Relaxed structures from a DFT study of the reaction O-H* + Hf(OtBu)4 → O-Hf(OtBu)3* + tBuOH (first ligand exchange) on hydroxylated monoclinic HfO2(-111), with 2.3 terminal OH and 2.3 bridging OH per nm²

They can include metastable forms and reference structures, such as a clean host or a free molecule. Learned potentials proposed many of the starting structures, and made any amorphous part.

A slab (C12H38Hf37O81), relaxed in r2SCAN+rVV10 with the first 45 atoms held:
168
Lattice="11.8704 0 0 -4.9449 11.0328 0 0 0 32.5" pbc="T T F"
H 5.751 0.775 6.004
H 0.148 4.439 6
H 6.411 8.122 6.001
O 6.536 0.742 6.556
O 0.933 4.409 6.553
O 7.196 8.091 6.554
H 7.313 2.317 6.789
H 1.708 5.995 6.787
H -3.897 9.674 6.787
O 7.827 3.063 7.194
O 2.221 6.74 7.193
O -3.384 10.418 7.194
O 10.59 0.437 7.717
O 4.985 4.115 7.717
O -0.62 7.793 7.717
O 4.18 0.523 7.891
O -1.425 4.201 7.891
O 4.84 7.878 7.891
O 1.743 1.992 8.309
Hf 9.5 2.307 8.263
O 8.008 5.67 8.308
Hf 3.895 5.984 8.263
O 2.403 9.348 8.307
Hf -1.71 9.662 8.263
Hf 6.26 0.164 8.485
O 8.253 0.694 8.528
Hf 3.756 2.563 8.468
Hf 0.655 3.841 8.484
O 2.648 4.372 8.528
Hf -1.849 6.241 8.467
Hf 6.92 7.519 8.484
O -2.957 8.05 8.527
Hf 4.416 9.918 8.467
Hf 0.508 0.409 8.787
Hf 6.774 4.087 8.787
Hf 1.168 7.764 8.787
O 5.817 2.115 9.188
O 0.213 5.793 9.187
O 6.478 9.47 9.187
O -0.555 2.245 9.378
O 5.71 5.923 9.378
O 0.105 9.6 9.378
O 8.502 3.201 9.729
O 2.897 6.879 9.728
O -2.708 10.556 9.728
O 3.7 2.761 10.431
O -1.902 6.464 10.445
O 4.359 10.115 10.43
O 6.608 0.143 10.786
O 1.006 3.833 10.789
O 7.287 7.503 10.802
O 0.205 0.293 10.939
O 6.475 3.981 10.938
O 0.863 7.662 10.949
Hf 5.494 1.973 11.287
Hf -0.129 5.67 11.323
Hf 6.158 9.327 11.29
Hf -0.269 2.279 11.528
Hf 6 5.963 11.535
O 4.227 0.412 11.627
O -1.389 4.088 11.589
O 4.883 7.772 11.608
Hf 0.389 9.637 11.603
O 9.625 1.675 11.667
Hf 8.513 3.486 11.747
O 4.018 5.368 11.667
Hf 2.898 7.182 11.746
O -1.579 9.027 11.7
Hf -2.684 10.84 11.75
Hf 8.358 0.115 11.972
Hf 2.756 3.811 11.964
Hf -2.817 7.453 12.031
O 1.781 1.785 12.33
O 8.043 5.468 12.362
O 2.423 9.159 12.36
O 7.225 1.939 12.501
O 1.625 5.643 12.506
O -3.966 9.303 12.514
O 4.568 3.016 12.831
O 5.204 10.354 12.83
O -1.066 6.634 12.919
O -0.265 2.58 13.548
O 5.987 6.224 13.561
O 0.357 9.891 13.646
O 8.809 3.471 13.886
O 3.198 7.203 13.909
O 2.427 3.695 14.039
O -2.378 10.862 13.955
O 3.1 11.025 14.076
O -3.162 7.348 14.153
Hf 1.477 1.683 14.449
Hf 7.729 5.342 14.474
Hf 2.097 9.036 14.512
O 6.25 8.752 14.707
O 5.615 1.422 14.826
Hf 7.612 1.922 14.792
Hf 4.508 3.253 14.779
Hf 1.998 5.61 14.793
Hf -3.656 9.314 14.751
Hf 5.14 10.563 14.788
O 0.221 0.111 14.923
O 0.013 5.06 14.868
Hf -1.256 3.438 15.04
O 6.53 3.777 15.01
Hf -1.113 6.828 14.981
Hf 4.994 7.163 15.011
O 0.912 7.435 15.033
Hf -0.604 10.919 15.201
O 9.7 1.562 15.408
O 4.094 5.265 15.383
O 3.248 1.75 15.46
O 9.483 5.235 15.495
O -1.537 8.932 15.518
O 3.931 9.014 15.566
O 0.468 2.655 16.066
O 6.678 6.403 16.097
O 1.182 10.064 16.101
H 1.011 3.383 16.451
H 7.188 7.136 16.493
H 1.713 10.775 16.531
O 7.451 1.333 16.747
O 1.872 4.954 16.73
O -3.842 8.932 16.742
H 8.305 1.287 17.186
H 2.728 4.915 17.163
O -1.351 7.016 17.313
O -1.227 10.812 17.324
H 4.028 2.714 17.409
H -1.642 4.086 17.416
H 5.57 1.777 17.469
H 0.034 4.781 17.51
Hf -2.133 8.924 17.592
H 8.392 5.381 17.803
H 1.965 1.7 17.897
C 4.645 2.025 17.989
C -0.924 4.663 18.009
C 3.842 0.789 18.396
C -1.509 6.017 18.384
C 8.876 5.84 18.664
C 2.433 1.225 18.761
H 4.931 2.551 18.903
H -0.757 4.078 18.917
H 8.385 6.789 18.871
H 1.824 0.378 19.061
H 0.672 10.903 19.189
H 0.348 6.591 19.302
H 6.477 9.009 19.271
O -2.791 9.008 19.436
C 4.606 0.106 19.529
H 8.73 5.193 19.533
H 2.458 1.947 19.581
C -0.707 6.535 19.578
H 6.944 10.672 19.634
H -1.05 7.519 19.898
H -0.835 10.224 19.852
C 6.857 9.669 20.053
H 4.678 0.767 20.395
H -0.807 5.856 20.428
H 7.399 7.124 20.636
C -3.666 9.15 20.554
H 6.132 9.701 20.87
H 2.089 0.057 21.132
C 7.998 7.8 21.244
H -2.915 7.323 21.457
C -3.04 10.11 21.567
H -2.091 9.708 21.929
H 7.474 7.952 22.189
H -3.706 10.235 22.422

A slab (C12H38Hf37O81), relaxed in r2SCAN+rVV10 with the first 45 atoms held:
168
Lattice="11.8704 0 0 -4.9449 11.0328 0 0 0 32.5" pbc="T T F"
H 5.751 0.775 6.004
H 0.148 4.439 6
H 6.411 8.122 6.001
O 6.536 0.742 6.556
O 0.933 4.409 6.553
O 7.196 8.091 6.554
H 7.313 2.317 6.789
H 1.708 5.995 6.787
H -3.897 9.674 6.787
O 7.827 3.063 7.194
O 2.221 6.74 7.193
O -3.384 10.418 7.194
O 10.59 0.437 7.717
O 4.985 4.115 7.717
O -0.62 7.793 7.717
O 4.18 0.523 7.891
O -1.425 4.201 7.891
O 4.84 7.878 7.891
O 1.743 1.992 8.309
Hf 9.5 2.307 8.263
O 8.008 5.67 8.308
Hf 3.895 5.984 8.263
O 2.403 9.348 8.307
Hf -1.71 9.662 8.263
Hf 6.26 0.164 8.485
O 8.253 0.694 8.528
Hf 3.756 2.563 8.468
Hf 0.655 3.841 8.484
O 2.648 4.372 8.528
Hf -1.849 6.241 8.467
Hf 6.92 7.519 8.484
O -2.957 8.05 8.527
Hf 4.416 9.918 8.467
Hf 0.508 0.409 8.787
Hf 6.774 4.087 8.787
Hf 1.168 7.764 8.787
O 5.817 2.116 9.188
O 0.213 5.793 9.187
O 6.478 9.47 9.187
O -0.556 2.245 9.378
O 5.71 5.923 9.378
O 0.104 9.6 9.378
O 8.502 3.201 9.728
O 2.897 6.879 9.728
O -2.708 10.556 9.728
O 3.699 2.76 10.431
O -1.903 6.464 10.445
O 4.359 10.115 10.43
O 6.608 0.143 10.786
O 1.006 3.833 10.789
O 7.287 7.503 10.802
O 0.205 0.292 10.939
O 6.476 3.981 10.937
O 0.863 7.662 10.949
Hf 5.493 1.973 11.287
Hf -0.13 5.67 11.322
Hf 6.158 9.327 11.29
Hf -0.27 2.279 11.528
Hf 6 5.963 11.534
O 4.226 0.412 11.627
O -1.389 4.088 11.589
O 4.883 7.772 11.607
Hf 0.389 9.637 11.602
O 9.625 1.674 11.666
Hf 8.513 3.485 11.746
O 4.018 5.368 11.666
Hf 2.898 7.182 11.746
O -1.579 9.027 11.699
Hf -2.685 10.838 11.75
Hf 8.358 0.114 11.972
Hf 2.756 3.812 11.964
Hf -2.817 7.453 12.031
O 1.78 1.784 12.33
O 8.043 5.468 12.363
O 2.423 9.159 12.36
O 7.225 1.939 12.501
O 1.625 5.643 12.505
O -3.967 9.302 12.515
O 4.569 3.017 12.831
O 5.204 10.352 12.831
O -1.067 6.634 12.918
O -0.267 2.578 13.548
O 5.987 6.225 13.562
O 0.357 9.89 13.644
O 8.809 3.471 13.886
O 3.198 7.202 13.909
O 2.427 3.695 14.038
O -2.379 10.86 13.955
O 3.1 11.026 14.076
O -3.162 7.349 14.155
Hf 1.476 1.682 14.447
Hf 7.729 5.341 14.474
Hf 2.097 9.036 14.511
O 6.252 8.752 14.716
O 5.615 1.422 14.824
Hf 7.612 1.922 14.792
Hf 4.508 3.253 14.779
Hf 1.998 5.61 14.793
Hf -3.655 9.314 14.756
Hf 5.14 10.563 14.789
O 0.221 0.11 14.925
O 0.013 5.059 14.863
Hf -1.256 3.438 15.041
O 6.53 3.777 15.009
Hf -1.113 6.828 14.98
Hf 4.993 7.162 15.012
O 0.912 7.434 15.031
Hf -0.604 10.92 15.197
O 9.699 1.561 15.41
O 4.093 5.265 15.385
O 3.248 1.748 15.455
O 9.483 5.234 15.493
O -1.533 8.931 15.518
O 3.93 9.013 15.565
O 0.47 2.654 16.064
O 6.678 6.401 16.099
O 1.183 10.063 16.099
H 1.014 3.381 16.449
H 7.187 7.132 16.498
H 1.711 10.775 16.531
O 7.446 1.337 16.748
O 1.866 4.958 16.73
O -3.833 8.94 16.753
H 8.299 1.295 17.19
H 2.722 4.919 17.166
O -1.349 7.011 17.306
O -1.22 10.815 17.32
H 5.551 1.806 17.448
H 3.997 2.727 17.403
H -1.676 4.076 17.414
H 0.009 4.762 17.473
Hf -2.119 8.924 17.593
H 8.384 5.401 17.808
H 1.952 1.681 17.893
C 4.627 2.044 17.976
C -0.94 4.648 17.989
C 3.843 0.796 18.388
C -1.505 6.009 18.374
C 8.881 5.847 18.67
C 2.429 1.216 18.757
H 4.916 2.57 18.889
H -0.757 4.064 18.894
H 8.402 6.798 18.892
H 1.83 0.361 19.061
H 0.696 10.952 19.171
H 0.374 6.543 19.267
H 6.52 8.909 19.388
C 4.626 0.128 19.516
H 8.738 5.191 19.532
O -2.74 9.001 19.451
H 2.446 1.94 19.575
C -0.678 6.512 19.558
H 6.96 10.593 19.685
H -0.79 10.232 19.837
H -0.993 7.506 19.878
C 6.914 9.601 20.136
H 4.685 0.787 20.384
H -0.783 5.839 20.411
C -3.578 9.132 20.598
H 7.56 7.08 20.74
H 6.22 9.638 20.978
H 2.125 0.075 21.125
C 8.155 7.787 21.316
H -2.735 7.348 21.505
C -2.952 10.126 21.575
H -1.976 9.765 21.908
H 7.657 7.939 22.275
H -3.591 10.236 22.453

A slab (C12H38Hf37O81), relaxed in r2SCAN+rVV10 with the first 45 atoms held:
168
Lattice="11.8704 0 0 -4.9449 11.0328 0 0 0 32.5" pbc="T T F"
H 5.751 0.775 6.004
H 0.148 4.439 6
H 6.411 8.122 6.001
O 6.536 0.742 6.556
O 0.933 4.409 6.553
O 7.196 8.091 6.554
H 7.313 2.317 6.789
H 1.708 5.995 6.787
H -3.897 9.674 6.787
O 7.827 3.063 7.194
O 2.221 6.74 7.193
O -3.384 10.418 7.194
O 10.59 0.437 7.717
O 4.985 4.115 7.717
O -0.62 7.793 7.717
O 4.18 0.523 7.891
O -1.425 4.201 7.891
O 4.84 7.878 7.891
O 1.743 1.992 8.309
Hf 9.5 2.307 8.263
O 8.008 5.67 8.308
Hf 3.895 5.984 8.263
O 2.403 9.348 8.307
Hf -1.71 9.662 8.263
Hf 6.26 0.164 8.485
O 8.253 0.694 8.528
Hf 3.756 2.563 8.468
Hf 0.655 3.841 8.484
O 2.648 4.372 8.528
Hf -1.849 6.241 8.467
Hf 6.92 7.519 8.484
O -2.957 8.05 8.527
Hf 4.416 9.918 8.467
Hf 0.508 0.409 8.787
Hf 6.774 4.087 8.787
Hf 1.168 7.764 8.787
O 5.817 2.115 9.188
O 0.213 5.793 9.187
O 6.478 9.47 9.187
O -0.555 2.245 9.378
O 5.71 5.923 9.378
O 0.105 9.6 9.378
O 8.502 3.201 9.729
O 2.897 6.879 9.728
O -2.708 10.556 9.728
O 3.698 2.765 10.432
O -1.906 6.433 10.432
O 4.363 10.122 10.436
O 6.614 0.146 10.788
O 1.008 3.827 10.784
O 7.273 7.515 10.796
O 0.204 0.293 10.939
O 6.468 3.984 10.945
O 0.864 7.651 10.937
Hf 5.496 1.982 11.293
Hf -0.107 5.65 11.29
Hf 6.146 9.331 11.291
Hf -0.272 2.276 11.544
Hf 0.389 9.628 11.537
O 4.223 0.414 11.604
O -1.379 4.091 11.621
Hf 5.993 5.966 11.6
O 4.881 7.77 11.602
O 9.625 1.679 11.68
O 4.023 5.357 11.693
O -1.597 9.038 11.674
Hf -2.695 10.86 11.743
Hf 8.505 3.507 11.76
Hf 2.917 7.169 11.762
Hf 8.362 0.122 11.982
Hf 2.757 3.79 11.978
Hf -2.848 7.459 11.972
O 1.765 1.795 12.345
O 2.432 9.142 12.347
O 8.023 5.481 12.359
O 7.235 1.958 12.495
O 1.634 5.627 12.509
O -3.987 9.308 12.539
O 4.548 3.002 12.84
O -1.044 6.684 12.83
O 5.222 10.339 12.86
O -0.289 2.518 13.575
O 5.971 6.272 13.631
O 0.376 9.887 13.561
O 8.798 3.518 13.926
O -2.401 10.887 13.902
O 3.209 7.197 13.959
O 2.419 3.645 14.065
O -3.157 7.348 14.062
O 3.076 11.032 14.057
Hf 1.464 1.688 14.512
Hf 7.687 5.391 14.544
Hf 2.125 9.03 14.483
O 5.595 1.388 14.724
O -0.012 5.059 14.717
Hf -3.61 9.284 14.715
Hf 7.588 1.927 14.793
Hf 4.491 3.208 14.804
Hf 1.987 5.59 14.778
Hf -1.104 6.874 14.787
Hf 5.153 10.585 14.816
O 0.267 0.087 15.013
Hf -1.269 3.465 15.031
O 6.498 3.756 15.003
O 0.9 7.435 15.018
O 6.284 8.777 14.958
Hf -0.591 10.833 15.021
Hf 4.979 7.151 15.251
O 9.658 1.561 15.419
O 4.036 5.208 15.418
O -1.531 8.945 15.39
O 3.892 9.079 15.511
O 3.261 1.66 15.577
O -2.33 5.354 15.559
O 0.397 2.691 16.09
O 6.76 6.363 16.081
O 1.074 10.066 16.088
H 0.929 3.464 16.464
H 1.594 10.823 16.477
O 7.293 1.305 16.719
O 1.691 4.853 16.677
O -3.589 8.57 16.739
H -2.673 8.695 17.021
H 2.526 4.733 17.139
H 2.312 7.766 17.173
H 8.088 1.278 17.259
H 8.765 3.943 17.468
O 4.957 7.446 17.53
H 3.574 9.871 17.692
Hf 7.01 7.385 17.874
H -3.721 10.938 17.859
H -1.499 5.791 17.993
C 2.603 7.457 18.177
H 2.51 6.378 18.26
H 11.505 0.341 18.482
C 8.661 3.739 18.537
C 3.997 7.93 18.532
C 4.023 9.454 18.592
H 7.669 3.316 18.699
H 5.046 9.811 18.698
C 0.669 0.136 18.769
H 9.416 3.007 18.838
O 7.866 5.965 18.819
H 1.881 7.909 18.861
C -1.654 5.638 19.064
H 1.084 1.05 19.2
O 7.144 8.835 19.182
H -2.158 9.495 19.246
C 8.829 5.047 19.305
H -0.87 4.97 19.426
H 3.447 9.797 19.455
H -1.56 6.597 19.579
H 4.451 6.225 19.778
C -4.198 10.009 19.765
C 4.401 7.313 19.87
C -2.742 9.734 20.14
H 5.365 7.693 20.215
H 3.658 7.553 20.633
H -2.285 10.601 20.622
C 8.579 4.838 20.794
H -2.688 8.883 20.822
H 5.815 10.499 20.764
H 7.569 4.456 20.953
C 6.863 10.333 21.019
H 9.292 4.124 21.21
H 8.679 5.785 21.328
H 0.319 0.2 21.507
H 6.917 9.504 21.727
